Relaxed crystal structures

As2Te3 (P21/m), relaxed in r2SCAN+rVV10:
{"group": "P2_1/m", "cell": {"a": 7.008, "b": 16.234, "c": 10.328, "beta": 103.06}, "sites": [["As", "2e", 0.386, 0.25, 0.2093], ["As", "2e", 0.6016, 0.25, 0.8171], ["As", "4f", 0.1007, 0.1293, 0.821], ["As", "4f", 0.1053, 0.6209, 0.8076], ["As", "4f", 0.4005, 0.5091, 0.177], ["Te", "2a", 0, 0, 0], ["Te", "2e", 0.208, 0.25, 0.6577], ["Te", "2e", 0.7707, 0.25, 0.3475], ["Te", "2e", 0.9923, 0.25, 0.9927], ["Te", "4f", 0.2181, 0.0007, 0.6581], ["Te", "4f", 0.2716, 0.1243, 0.3479], ["Te", "4f", 0.2895, 0.6249, 0.342], ["Te", "4f", 0.4941, 0.1256, 0.993]]}
